Relaxed surfaces of CsS24Sc16Hf12B6 (P2/m)

Miller indices refer to the conventional cell with roughly a = 6.2 Å, b = 3.6 Å, c = 48.1 Å, beta = 90.0°. A slab's termination, or an adsorbate's site, needn't be the most stable one. Unless it was free, the lattice is the bulk crystal's, which may come from another functional.

A (001) slab (12 B, 2 Cs, 24 Hf, 48 S and 32 Sc atoms), relaxed in r2SCAN+rVV10:
118
Lattice="7.1017 0 0 3.5379 6.1577 0 0 0 64.655" pbc="T T F"
Cs 0.035 0.02 8.453
S 1.835 1.062 10.907
S 5.347 1.062 10.909
S 3.585 4.107 10.909
S 7.136 4.13 10.87
Sc 3.59 2.078 12.33
Sc 7.141 2.093 12.287
Sc 5.373 5.149 12.287
Sc 8.898 5.149 12.29
S 0.045 0.026 13.919
S 3.595 0.023 13.93
S 1.811 3.106 13.93
S 5.368 3.106 13.93
Sc 1.818 1.052 15.465
Sc 5.371 1.052 15.465
Sc 3.588 4.133 15.465
Sc 7.139 4.132 15.466
S 3.594 2.08 17.093
S 7.145 2.079 17.096
S 5.362 5.159 17.096
S 8.915 5.159 17.096
Sc 1.82 1.053 18.769
Sc 5.37 1.053 18.769
Sc 3.589 4.132 18.769
Sc 7.139 4.132 18.769
S 0.045 0.026 20.247
S 3.596 0.026 20.247
S 1.814 3.105 20.247
S 5.365 3.105 20.247
Sc 3.59 2.078 21.725
Sc 7.141 2.078 21.725
Sc 5.359 5.156 21.725
Sc 8.91 5.156 21.725
S 1.816 1.051 23.379
S 5.367 1.051 23.379
S 3.585 4.13 23.379
S 7.136 4.13 23.379
Hf 3.59 2.078 25.13
Hf 7.141 2.078 25.13
Hf 5.359 5.156 25.13
Hf 8.909 5.156 25.13
B 0.044 0.025 26.363
B 3.595 0.025 26.363
B 1.813 3.104 26.363
B 5.364 3.104 26.363
Hf 1.818 1.052 27.595
Hf 5.368 1.052 27.595
Hf 3.587 4.131 27.595
Hf 7.137 4.131 27.595
S 3.592 2.079 29.346
S 7.142 2.079 29.346
S 5.361 5.157 29.346
S 8.911 5.157 29.346
Hf 1.818 1.052 31.09
Hf 5.368 1.052 31.09
Hf 3.587 4.131 31.09
Hf 7.137 4.131 31.09
B 0.044 0.025 32.328
B 3.594 0.025 32.328
B 1.813 3.104 32.328
B 5.363 3.104 32.328
Hf 3.589 2.077 33.565
Hf 7.14 2.077 33.565
Hf 5.358 5.156 33.565
Hf 8.909 5.156 33.565
S 1.815 1.051 35.309
S 5.366 1.051 35.309
S 3.584 4.129 35.309
S 7.135 4.129 35.309
Hf 3.589 2.077 37.06
Hf 7.14 2.077 37.06
Hf 5.358 5.156 37.06
Hf 8.909 5.156 37.06
B 0.043 0.025 38.292
B 3.594 0.025 38.292
B 1.812 3.104 38.292
B 5.363 3.104 38.292
Hf 1.817 1.052 39.525
Hf 5.368 1.052 39.525
Hf 3.586 4.131 39.525
Hf 7.137 4.131 39.525
S 3.591 2.078 41.276
S 7.142 2.078 41.276
S 5.36 5.157 41.276
S 8.911 5.157 41.276
Sc 1.817 1.052 42.93
Sc 5.368 1.051 42.93
Sc 3.586 4.13 42.93
Sc 7.137 4.131 42.93
S 0.042 0.024 44.408
S 3.593 0.024 44.408
S 1.811 3.103 44.408
S 5.362 3.103 44.408
Sc 3.587 2.076 45.886
Sc 7.138 2.076 45.886
Sc 5.356 5.155 45.886
Sc 8.907 5.155 45.886
S 1.813 1.049 47.562
S 5.364 1.05 47.559
S 3.583 4.128 47.559
S 7.132 4.128 47.559
Sc 3.589 2.077 49.19
Sc 7.137 2.077 49.19
Sc 5.357 5.154 49.19
Sc 8.907 5.155 49.189
S 0.039 0.023 50.725
S 3.596 0.023 50.725
S 1.812 3.106 50.725
S 5.362 3.103 50.736
Sc 1.817 1.052 52.325
Sc 5.367 1.036 52.368
Sc 3.572 4.138 52.368
Sc 7.149 4.138 52.365
S 3.572 2.067 53.748
S 7.162 2.067 53.746
S 5.36 5.18 53.746
S 8.91 5.157 53.785
Cs 5.372 3.109 56.202

A (100) slab (12 B, 2 Cs, 24 Hf, 48 S and 32 Sc atoms), relaxed in r2SCAN+rVV10 with the first 59 atoms held:
118
Lattice="3.5573 0 0 0 48.2752 0 0 0 29.7858" pbc="T T F"
Sc 0 4.132 12.31
S 0 8.91 12.307
Sc 0 13.534 12.322
Hf 0 16.939 12.329
S 0 21.153 12.336
Hf 0 25.37 12.347
Hf 0 28.859 12.354
S 0 33.074 12.361
Sc 0 37.679 12.375
Sc 0 40.982 12.381
S 0 45.558 12.4
S 1.779 5.748 13.33
S 1.779 12.059 13.341
B 1.779 18.171 13.356
B 1.779 24.131 13.368
B 1.779 30.091 13.381
S 1.779 36.204 13.395
S 1.779 42.514 13.406
S 0 2.705 14.336
Sc 0 7.28 14.355
Sc 0 10.583 14.361
S 0 15.188 14.375
Hf 0 19.403 14.382
Hf 0 22.893 14.389
S 0 27.109 14.4
Hf 0 31.323 14.407
Sc 0 34.728 14.414
S 0 39.352 14.429
Sc 0 44.131 14.426
Sc 1.779 4.1 15.365
S 1.779 8.906 15.381
Sc 1.779 13.528 15.395
Hf 1.779 16.933 15.403
S 1.779 21.147 15.409
Hf 1.779 25.363 15.42
Hf 1.779 28.852 15.428
S 1.779 33.068 15.434
Sc 1.779 37.673 15.448
S 1.779 45.529 15.449
Sc 1.779 40.976 15.456
S 0 5.735 16.399
S 0 12.052 16.415
B 0 18.165 16.429
B 0 24.125 16.441
Cs 0 48.262 16.441
B 0 30.085 16.454
S 0 36.197 16.468
S 0 42.515 16.484
S 1.779 2.72 17.433
Sc 1.779 7.273 17.427
Sc 1.779 10.576 17.434
S 1.779 15.182 17.449
Hf 1.779 19.397 17.455
Hf 1.779 22.886 17.463
S 1.779 27.103 17.473
Hf 1.779 31.317 17.48
Sc 1.779 34.721 17.488
S 1.779 39.344 17.501
Sc 1.779 44.149 17.518
S 0 2.921 7.943
S 0 15.279 8.303
S 0 39.371 8.341
S 0 27.124 8.373
Sc 1.779 4.051 9.086
Sc 1.779 13.706 9.322
Sc 1.779 37.811 9.415
Sc 1.779 40.888 9.427
Hf 1.779 16.897 9.49
Hf 1.779 25.463 9.491
Hf 1.779 28.782 9.498
S 0 5.852 10.086
S 0 12.008 10.06
S 0 36.124 10.125
S 0 42.607 10.146
Cs 0 0.195 10.228
B 0 18.16 10.328
B 0 24.185 10.325
B 0 30.058 10.336
S 1.779 2.76 11.2
Sc 1.779 7.208 11.334
Sc 1.779 10.673 11.305
S 1.779 15.189 11.361
Hf 1.779 19.372 11.437
Hf 1.779 22.953 11.437
S 1.779 27.118 11.404
Sc 1.779 34.818 11.371
S 1.779 39.344 11.411
Hf 1.779 31.286 11.454
Sc 1.779 43.98 11.475
Sc 0 4.282 18.361
S 0 8.909 18.398
Sc 0 13.44 18.438
Hf 0 16.97 18.356
S 0 21.138 18.406
Hf 0 25.303 18.372
Hf 0 28.884 18.372
S 0 33.067 18.45
Sc 0 37.58 18.507
Sc 0 41.032 18.469
S 0 45.452 18.668
B 1.779 18.199 19.473
B 1.779 24.071 19.484
B 1.779 30.095 19.481
S 1.779 5.67 19.652
S 1.779 12.134 19.682
S 1.779 36.243 19.748
S 1.779 42.339 19.663
Hf 0 19.474 20.312
Hf 0 22.793 20.319
Hf 0 31.357 20.321
Sc 0 7.372 20.394
Sc 0 10.445 20.394
Sc 0 34.547 20.494
Sc 0 44.126 20.825
S 1.779 21.132 21.435
S 1.779 8.894 21.47
S 1.779 32.973 21.507
S 1.779 44.798 22.211
